Relaxed surfaces of ScAgO2 (Pna21)

Miller indices refer to the conventional cell with roughly a = 5.8 Å, b = 7.3 Å, c = 5.5 Å. A slab's termination, or an adsorbate's site, needn't be the most stable one. Unless it was free, the lattice is the bulk crystal's, which may come from another functional.

A (110) slab (12 Ag, 24 O and 12 Sc atoms), relaxed in r2SCAN with the first 16 atoms held:
48
Lattice="5.7668 0 0 0 9.3132 0 0 0 28.0392" pbc="T T F"
O 5.281 4.492 12.033
Ag 2.93 4.62 12.023
Ag 0.047 0.526 12.705
O 2.397 0.492 12.828
Sc 2.892 7.895 13.04
O 4.842 7.858 13.384
O 1.959 3.578 13.84
Sc 0.009 3.923 13.868
Sc 2.892 1.869 14.171
O 4.842 2.215 14.199
O 1.959 7.248 14.655
Sc 0.009 7.21 14.999
O 5.281 5.3 15.212
Ag 2.93 5.266 15.334
Ag 0.047 1.173 16.016
O 2.397 1.3 16.006
O 4.067 1.97 7.964
Ag 2.396 0.8 8.117
O 2.686 5.721 8.333
Sc 3.43 3.896 8.536
O 1.008 8.681 8.595
Sc 5.181 0.543 8.975
O 5.286 4.381 8.995
Ag 5.104 6.485 9.001
Sc 2.321 7.3 9.388
O 4.037 8.328 9.452
O 2.324 3.422 10.124
Sc 0.364 3.496 10.499
O 5.516 1.603 10.618
Ag 3.092 1.515 10.991
O 2.293 6.897 11.408
Ag 0.062 6.729 11.669
Ag 2.945 8.376 16.37
O 5.176 8.209 16.631
Ag 0.208 4.278 17.049
O 2.632 4.189 17.422
Sc 3.247 2.296 17.54
O 5.208 2.371 17.915
O 1.153 6.778 18.587
Sc 5.205 7.806 18.651
O 2.403 1.412 19.044
Ag 2.221 8.621 19.038
Sc 2.297 5.249 19.065
O 3.891 6.425 19.444
Sc 0.547 1.896 19.503
O 5.569 0.072 19.707
Ag 5.28 4.992 19.922
O 1.183 3.823 20.075
